Relaxed structures from a DFT study of Ta(NtBu)(NEt2)3 adsorbed on amorphous Al2O3 with 7.2 OH per nm²

They can include metastable forms and reference structures, such as a clean host or a free molecule. Learned potentials proposed many of the starting structures, and made any amorphous part.

A slab (Al72C16H67N4O122Ta), relaxed in r2SCAN+rVV10 with the first 104 atoms held:
282
Lattice="14.9465 0 0 -0.4733 14.8365 0 0 0 36" pbc="T T F"
H 10.179 3.767 5
H 2.469 11.185 5
H 1.038 0.044 5.199
H 8.275 7.462 5.199
H 3.041 3.541 5.731
H 10.277 10.959 5.731
O 0.355 0.411 5.761
O 10.582 3.503 5.829
O 7.592 7.829 5.761
O 2.872 10.921 5.829
H 12.92 3.476 6.071
H 5.21 10.895 6.071
O 3.419 3.941 6.52
O 10.655 11.36 6.52
H 5.532 0.909 6.611
H 12.769 8.327 6.611
O 12.959 4.206 6.703
H 6.51 6.627 6.696
O 5.249 11.624 6.703
H 13.746 14.045 6.696
O 0.907 3.279 6.923
O 9.609 5.759 6.856
O 8.144 10.697 6.923
O 1.899 13.177 6.856
O 2.869 1.349 7.008
O 5.553 1.782 7.013
O 10.105 8.767 7.008
O 12.79 9.2 7.013
O 9.796 0.95 7.106
Al 0.861 1.464 7.097
Al 9.611 2.621 7.104
O 7.967 3.343 7.13
Al 11.228 4.802 7.081
O 2.086 8.368 7.106
Al 8.097 8.883 7.097
Al 1.901 10.039 7.104
O 0.257 10.761 7.13
Al 3.518 12.22 7.081
O 6.423 5.827 7.281
O 13.659 13.245 7.281
Al 8.091 5.105 7.485
Al 0.382 12.523 7.485
Al 4.02 2.601 7.626
O 11.853 6.381 7.639
Al 11.257 10.019 7.626
O 4.143 13.8 7.639
O 14.057 1.818 7.656
O 6.348 9.236 7.656
Al 2.06 4.405 7.78
Al 10.14 7.227 7.85
Al 9.296 11.824 7.78
Al 2.43 14.646 7.85
Al 14.329 3.701 7.858
Al 6.62 11.12 7.858
O 3.364 5.818 8.201
O 10.601 13.236 8.201
Al 6.812 2.434 8.336
O 10.482 3.667 8.326
Al 14.049 9.853 8.336
O 2.772 11.086 8.326
Al 10.332 0.011 8.432
O 1.192 0.202 8.424
Al 2.622 7.429 8.432
O 8.428 7.62 8.424
O 5.396 3.583 8.509
O 0.506 5.039 8.528
Al 5.085 5.312 8.5
O 12.633 11.001 8.509
O 7.743 12.458 8.528
Al 12.322 12.73 8.5
O 2.82 3.28 8.972
O 10.057 10.698 8.972
Al 12.64 7.015 9.114
Al 4.93 14.433 9.114
O 6.635 0.832 9.174
Al 13.199 1.683 9.16
O 8.344 5.219 9.245
O 13.872 8.251 9.174
Al 5.489 9.102 9.16
O 0.634 12.637 9.245
O 11.574 0.961 9.329
O 3.864 8.38 9.329
O 13.266 3.426 9.36
O 5.556 10.844 9.36
O 3.74 0.205 9.503
O 10.977 7.623 9.503
O 8.234 2.634 9.619
O 0.524 10.053 9.619
Al 7.493 6.851 9.739
O 1.411 7.275 9.674
Al -0.216 14.27 9.739
O 8.648 14.694 9.674
Al 9.451 3.925 9.782
Al 1.741 11.344 9.782
O 5.783 6.028 9.955
O 13.02 13.446 9.955
O 13.334 5.786 10.122
O 5.624 13.205 10.122
Al 0.323 5.853 10.183
Al 7.559 13.271 10.183
O 14.385 0.993 10.252
O 6.675 8.411 10.252
Al 7.978 1.094 10.604
Al 0.268 8.512 10.604
Al 2.661 3.563 10.644
Al 9.903 10.973 10.643
Al 12.512 4.326 10.702
Al 4.803 11.747 10.696
O 10.705 4.467 10.952
O 3.002 11.873 10.951
Al 2.94 0.425 11.089
Al 11.05 0.92 11.082
Al 10.177 7.829 11.088
Al 3.338 8.334 11.085
O 1.126 4.385 11.195
O 8.619 6.937 11.211
O 8.363 11.789 11.19
O 0.915 14.355 11.2
O 4.005 4.343 11.505
O 11.238 11.762 11.512
O 9.551 1.703 11.564
O 2.811 2.11 11.575
O 0.144 6.924 11.621
O 1.839 9.118 11.575
O 10.06 9.519 11.578
O 7.386 14.334 11.618
O 12.356 2.046 11.655
Al 5.187 5.75 11.689
O 4.651 9.455 11.67
Al 12.428 13.173 11.688
O 6.659 1.696 11.78
O 13.863 9.112 11.766
Al 13.954 1.245 11.896
Al 6.246 8.656 11.897
O 3.724 6.92 12.068
O 10.964 14.341 12.07
O 11.371 7.184 12.185
O 3.668 14.646 12.196
O 6.662 4.778 12.309
O 13.864 12.184 12.343
O 12.698 4.544 12.512
O 6.231 7.069 12.536
O 4.994 11.935 12.506
O 13.479 14.488 12.53
Al 7.822 6.293 12.711
Al 0.129 13.72 12.708
Al 5.43 0.81 12.801
Al 6.658 3.125 12.825
Al 10.846 4.881 12.808
Al 12.656 8.198 12.785
Al 13.876 10.522 12.834
Al 3.119 12.255 12.809
O 14.462 2.533 12.938
Al 0.687 3.834 12.879
Al 7.923 11.255 12.867
O 6.777 9.925 12.967
Al 10.904 10.85 13.05
Al 3.673 3.435 13.057
Al 9.486 2.071 13.302
Al 0.34 6.871 13.325
Al 1.77 9.46 13.321
O 1.392 12.548 13.274
Al 7.582 14.303 13.32
O 9.119 5.178 13.353
O 5.081 2.478 13.487
Al 12.564 2.8 13.452
O 10.805 3.182 13.53
O 12.291 9.867 13.507
Al 4.852 10.203 13.463
O 3.088 10.579 13.553
H 0.971 11.661 13.598
H 8.694 4.257 13.663
O 8.09 2.957 13.797
O 2.059 3.136 13.792
O 0.107 5.2 13.808
O 0.353 10.319 13.812
O 9.289 10.536 13.792
O 7.353 12.622 13.796
O 1.359 0.046 13.904
O 9.494 0.351 13.874
O 3.986 5.089 13.912
Al 3.509 6.97 13.941
O 13.627 7.216 13.921
O 8.558 7.467 13.93
O 1.791 7.739 13.886
O 11.157 12.505 13.933
Al 10.73 14.408 13.938
O 5.926 14.636 13.918
Al 13.168 5.432 14.101
Al 5.472 12.854 14.064
O 12.318 1.095 14.173
O 4.608 8.511 14.184
O 3.7 13.167 14.311
O 11.394 5.756 14.353
Al 1.633 1.641 14.716
Al 8.767 9.056 14.658
Al 2.324 14.166 14.809
O 13.116 3.787 14.944
H 4.041 5.022 14.882
Al 9.861 6.51 14.861
O 5.405 11.22 14.947
H 11.129 12.436 14.904
H 12.758 0.976 15.023
H 4.973 8.369 15.066
H 13.92 3.384 15.338
H 6.211 10.83 15.347
O 3.08 0.947 15.442
O 10.267 8.294 15.367
O 0.306 2.14 15.746
O 3.598 6.673 15.704
O 10.731 14.104 15.706
O 7.575 9.607 15.8
H 13.085 11.671 15.755
H 14.469 13.726 15.778
H 10.883 8.591 16.035
H 1.58 12.321 16.055
H 2.904 9.341 16.24
H 1.31 10.107 16.224
H 10.157 14.65 16.242
O 9.172 5.866 16.298
H 3.002 7.144 16.284
O 1.743 13.25 16.25
H 0.152 1.608 16.532
H 9.268 4.938 16.506
H 12.878 14.046 16.451
H 7.406 9.06 16.569
C 13.819 13.518 16.628
C 13.513 12.025 16.698
C 2.115 9.752 16.875
H 14.418 11.445 16.892
H 3.253 0.605 16.997
H 3.231 11.569 17.078
H 4.149 13.618 17.059
H 12.895 1.078 17.413
H 5.483 0.255 17.48
H 1.708 8.942 17.483
H 12.8 11.809 17.498
H 2.213 2.661 17.646
C 2.696 10.876 17.731
C 4.273 14.367 17.846
N 14.431 14.042 17.868
N 3.441 0.238 17.98
C 13.307 1.05 18.425
H 3.465 10.454 18.392
Ta 1.361 13.593 18.425
H 14.088 1.81 18.501
H 4.45 1.994 18.532
N 1.716 11.616 18.527
C 2.328 2.324 18.677
C 3.55 1.444 18.835
H 12.546 13.785 18.772
C 13.376 14.507 18.779
H 5.676 13.16 18.926
H 1.426 1.781 18.969
H 12.502 1.331 19.109
H 0.534 9.965 19.077
C 4.752 13.706 19.125
H 2.411 3.204 19.316
H 4.016 12.994 19.51
C 1.065 10.801 19.552
H 13.78 14.524 19.788
H 3.672 1.131 19.872
H 4.956 14.435 19.909
H 0.294 11.414 20.021
H 2.713 9.535 20.226
N 1.213 13.986 20.167
C 2.005 10.262 20.625
H 2.571 11.08 21.076
H 0.144 1.034 21.328
H 1.822 1.587 21.376
H 1.434 9.764 21.412
C 1.127 14.269 21.572
C 1.115 0.872 21.799
H 14.107 13.359 21.755
H 3.222 14.809 21.802
H 0.501 12.267 22.134
H 2.887 13.092 22.058
C 0.141 13.292 22.23
C 2.506 14.101 22.224
H 1.017 1.078 22.868
H 0.026 13.518 23.293
H 2.445 14.276 23.301

A slab (Al72C16H67N4O122Ta), relaxed in r2SCAN+rVV10 with the first 104 atoms held:
282
Lattice="14.9465 0 0 -0.4733 14.8365 0 0 0 36" pbc="T T F"
H 10.179 3.767 5
H 2.469 11.185 5
H 1.038 0.044 5.199
H 8.275 7.462 5.199
H 3.041 3.541 5.731
H 10.277 10.959 5.731
O 0.355 0.411 5.761
O 10.582 3.503 5.829
O 7.592 7.829 5.761
O 2.872 10.921 5.829
H 12.92 3.476 6.071
H 5.21 10.895 6.071
O 3.419 3.941 6.52
O 10.655 11.36 6.52
H 5.532 0.909 6.611
H 12.769 8.327 6.611
O 12.959 4.206 6.703
H 6.51 6.627 6.696
O 5.249 11.624 6.703
H 13.746 14.045 6.696
O 0.907 3.279 6.923
O 9.609 5.759 6.856
O 8.144 10.697 6.923
O 1.899 13.177 6.856
O 2.869 1.349 7.008
O 5.553 1.782 7.013
O 10.105 8.767 7.008
O 12.79 9.2 7.013
O 9.796 0.95 7.106
Al 0.861 1.464 7.097
Al 9.611 2.621 7.104
O 7.967 3.343 7.13
Al 11.228 4.802 7.081
O 2.086 8.368 7.106
Al 8.097 8.883 7.097
Al 1.901 10.039 7.104
O 0.257 10.761 7.13
Al 3.518 12.22 7.081
O 6.423 5.827 7.281
O 13.659 13.245 7.281
Al 8.091 5.105 7.485
Al 0.382 12.523 7.485
Al 4.02 2.601 7.626
O 11.853 6.381 7.639
Al 11.257 10.019 7.626
O 4.143 13.8 7.639
O 14.057 1.818 7.656
O 6.348 9.236 7.656
Al 2.06 4.405 7.78
Al 10.14 7.227 7.85
Al 9.296 11.824 7.78
Al 2.43 14.646 7.85
Al 14.329 3.701 7.858
Al 6.62 11.12 7.858
O 3.364 5.818 8.201
O 10.601 13.236 8.201
Al 6.812 2.434 8.336
O 10.482 3.667 8.326
Al 14.049 9.853 8.336
O 2.772 11.086 8.326
Al 10.332 0.011 8.432
O 1.192 0.202 8.424
Al 2.622 7.429 8.432
O 8.428 7.62 8.424
O 5.396 3.583 8.509
O 0.506 5.039 8.528
Al 5.085 5.312 8.5
O 12.633 11.001 8.509
O 7.743 12.458 8.528
Al 12.322 12.73 8.5
O 2.82 3.28 8.972
O 10.057 10.698 8.972
Al 12.64 7.015 9.114
Al 4.93 14.433 9.114
O 6.635 0.832 9.174
Al 13.199 1.683 9.16
O 8.344 5.219 9.245
O 13.872 8.251 9.174
Al 5.489 9.102 9.16
O 0.634 12.637 9.245
O 11.574 0.961 9.329
O 3.864 8.38 9.329
O 13.266 3.426 9.36
O 5.556 10.844 9.36
O 3.74 0.205 9.503
O 10.977 7.623 9.503
O 8.234 2.634 9.619
O 0.524 10.053 9.619
Al 7.493 6.851 9.739
O 1.411 7.275 9.674
Al -0.216 14.27 9.739
O 8.648 14.694 9.674
Al 9.451 3.925 9.782
Al 1.741 11.344 9.782
O 5.783 6.028 9.955
O 13.02 13.446 9.955
O 13.334 5.786 10.122
O 5.624 13.205 10.122
Al 0.323 5.853 10.183
Al 7.559 13.271 10.183
O 14.385 0.993 10.252
O 6.675 8.411 10.252
Al 7.978 1.094 10.604
Al 0.268 8.512 10.604
Al 2.658 3.546 10.643
Al 9.894 10.976 10.642
Al 12.511 4.329 10.699
Al 4.802 11.753 10.694
O 10.717 4.451 10.942
O 3 11.882 10.952
Al 2.939 0.403 11.087
Al 11.047 0.926 11.084
Al 10.184 7.836 11.092
Al 3.344 8.326 11.08
O 1.122 4.366 11.192
O 8.61 6.963 11.222
O 8.347 11.792 11.187
O 0.911 14.35 11.208
O 3.99 4.336 11.511
O 11.235 11.771 11.493
O 9.541 1.691 11.578
O 2.826 2.09 11.58
O 0.148 6.915 11.612
O 1.854 9.126 11.559
O 10.059 9.527 11.574
O 7.383 14.334 11.627
O 12.362 2.047 11.659
Al 5.194 5.739 11.693
O 4.661 9.431 11.682
Al 12.423 13.172 11.687
O 6.603 1.682 11.752
O 13.911 9.109 11.796
Al 13.948 1.241 11.897
Al 6.274 8.647 11.9
O 3.719 6.905 12.062
O 10.965 14.346 12.064
O 11.408 7.229 12.165
O 3.653 14.572 12.187
O 13.909 12.2 12.297
O 6.592 4.748 12.363
O 12.698 4.515 12.51
O 4.997 11.946 12.508
O 13.47 14.487 12.535
O 6.238 7.065 12.551
Al 7.846 6.301 12.75
Al 0.113 13.71 12.705
Al 5.413 0.766 12.776
Al 6.628 3.084 12.841
Al 10.808 4.833 12.815
Al 12.651 8.24 12.82
Al 13.909 10.549 12.816
Al 3.138 12.31 12.803
Al 0.678 3.842 12.871
Al 7.919 11.249 12.868
O 14.491 2.502 12.97
Al 3.664 3.418 13.044
O 6.761 9.925 12.98
Al 10.92 10.858 13.039
O 9.069 5.062 13.167
Al 9.47 2.036 13.325
Al 0.314 6.884 13.312
Al 1.781 9.487 13.296
Al 7.585 14.288 13.33
Al 4.84 10.189 13.438
O 1.417 12.602 13.357
O 5.037 2.421 13.51
Al 12.557 2.798 13.461
O 12.337 9.926 13.482
O 3.095 10.61 13.536
O 10.795 3.144 13.551
H 8.666 4.226 13.576
H 0.987 11.664 13.659
O 8.03 2.83 13.824
O 2.049 3.116 13.792
O 0.108 5.208 13.8
O 0.397 10.398 13.795
O 9.303 10.581 13.757
O 7.337 12.609 13.819
O 1.313 0.042 13.929
O 9.517 0.307 13.89
O 3.925 5.081 13.932
Al 3.457 6.961 13.906
O 13.619 7.221 13.929
O 1.754 7.765 13.857
O 11.259 12.524 13.894
Al 10.77 14.399 13.936
O 5.916 14.625 13.917
O 8.597 7.408 13.996
Al 13.151 5.441 14.075
Al 5.454 12.849 14.085
O 12.345 1.102 14.175
O 4.531 8.498 14.208
O 11.381 5.745 14.301
O 3.692 13.162 14.363
Al 1.521 1.632 14.65
Al 8.933 9.046 14.667
H 11.411 12.43 14.848
O 13.109 3.806 14.944
H 3.934 5.025 14.902
Al 2.141 13.912 14.855
H 12.866 0.925 14.966
Al 10.087 6.756 14.992
O 5.42 11.179 14.951
H 4.46 8.509 15.173
H 6.294 10.855 15.233
O 10.466 8.448 15.28
O 3.011 0.855 15.376
H 13.908 3.421 15.354
O 3.401 6.745 15.701
O 10.866 14.092 15.698
O 0.319 2.163 15.79
H 6.266 7.052 15.784
H 3.701 1.181 15.953
O 7.902 9.591 15.967
H 2.534 6.878 16.086
O 1.472 13.251 16.297
H 10.535 14.793 16.261
O 9.522 5.961 16.424
H 1.416 12.303 16.403
H 9.777 5.046 16.541
H 5.845 9.242 16.529
H 7.562 12.148 16.523
H 0.225 1.679 16.612
H 11.633 11.054 16.56
H 9.996 11.693 16.587
H 10.303 9.282 16.663
H 7.902 14.534 16.747
C 6.431 6.797 16.834
H 12.52 8.558 16.911
H 6.162 5.747 16.966
H 7.5 6.877 17.033
C 10.75 11.19 17.198
N 5.809 9.103 17.538
H 3.769 9.632 17.494
C 7.321 12.605 17.488
H 6.245 12.833 17.468
H 4.522 7.432 17.559
N 10.221 9.846 17.557
H 9.179 13.701 17.628
C 8.11 13.901 17.613
C 5.577 7.645 17.75
H 4.884 10.958 17.816
C 12.539 8.951 17.93
Ta 7.991 9.787 17.928
H 13.085 9.896 17.923
C 4.673 9.913 18.05
H 11.377 13.04 18.052
C 11.109 12.041 18.399
C 11.122 9.095 18.469
N 7.59 11.607 18.543
H 7.842 14.462 18.509
H 10.672 8.108 18.576
H 13.095 8.255 18.561
H 5.802 7.431 18.793
H 11.962 11.636 18.944
H 9.219 6.351 19.137
H 10.268 12.119 19.09
H 7.495 6.08 19.344
N 8.128 8.787 19.419
H 11.109 9.568 19.451
C 4.444 9.723 19.535
H 6.035 13.75 19.629
H 4.098 8.715 19.763
C 8.405 6.384 19.863
H 3.68 10.421 19.88
C 7.47 12.125 19.908
H 5.299 12.186 19.983
H 5.362 9.901 20.096
H 8.295 12.822 20.105
C 6.15 12.829 20.202
C 8.255 7.791 20.455
H 7.604 11.277 20.579
H 8.605 5.656 20.654
H 6.108 7.614 20.803
H 10.407 7.931 20.792
C 9.479 8.104 21.333
H 6.109 13.094 21.26
C 7.016 7.84 21.362
H 9.454 9.145 21.659
H 6.907 8.833 21.805
H 7.109 7.11 22.169
H 9.479 7.462 22.217

The free adsorbate (C16H39N4Ta), relaxed in r2SCAN+rVV10:
60
C16H39N4Ta
Ta -0.044 -0.046 -0.006
C 0.576 3.839 0.521
C 1.257 2.854 -0.438
C 1.027 3.303 -1.886
C 2.762 2.809 -0.147
N 0.696 1.549 -0.252
H -0.498 3.867 0.329
H 0.98 4.847 0.398
H 0.729 3.526 1.555
H 1.448 4.296 -2.059
H -0.041 3.333 -2.106
H 1.497 2.6 -2.577
H 3.257 2.116 -0.83
H 2.938 2.467 0.874
H 3.213 3.797 -0.268
C -4.026 1.201 -0.702
C -2.639 1.077 -1.324
N -1.865 -0.052 -0.824
C -2.454 -1.365 -1.06
C -2.689 -1.695 -2.53
H -3.954 1.269 0.386
H -4.663 0.35 -0.948
H -4.523 2.1 -1.07
H -2.064 1.979 -1.11
H -2.738 1.024 -2.417
H -3.393 -1.48 -0.499
H -1.775 -2.123 -0.644
H -3.455 -1.052 -2.967
H -3.023 -2.728 -2.64
H -1.767 -1.563 -3.1
C 0.632 -3.728 -1.575
C 1.026 -2.786 -0.441
N 1.174 -1.392 -0.847
C 2.377 -1.116 -1.625
C 3.643 -1.049 -0.777
H 0.506 -4.747 -1.202
H 1.395 -3.756 -2.354
H -0.304 -3.408 -2.036
H 1.948 -3.149 0.036
H 0.263 -2.843 0.346
H 2.5 -1.872 -2.411
H 2.235 -0.161 -2.134
H 3.831 -1.989 -0.255
H 4.515 -0.836 -1.399
H 3.548 -0.258 -0.031
C 1.856 -0.613 3.371
C 0.647 0.243 3.005
N -0.172 -0.362 1.962
C -1.153 -1.32 2.459
C -2.414 -0.662 3.01
H 2.439 -0.148 4.17
H 2.5 -0.74 2.499
H 1.552 -1.605 3.712
H 0.987 1.219 2.653
H 0.039 0.426 3.902
H -1.446 -2 1.648
H -0.696 -1.963 3.225
H -3.112 -1.411 3.391
H -2.178 0.024 3.824
H -2.907 -0.094 2.219
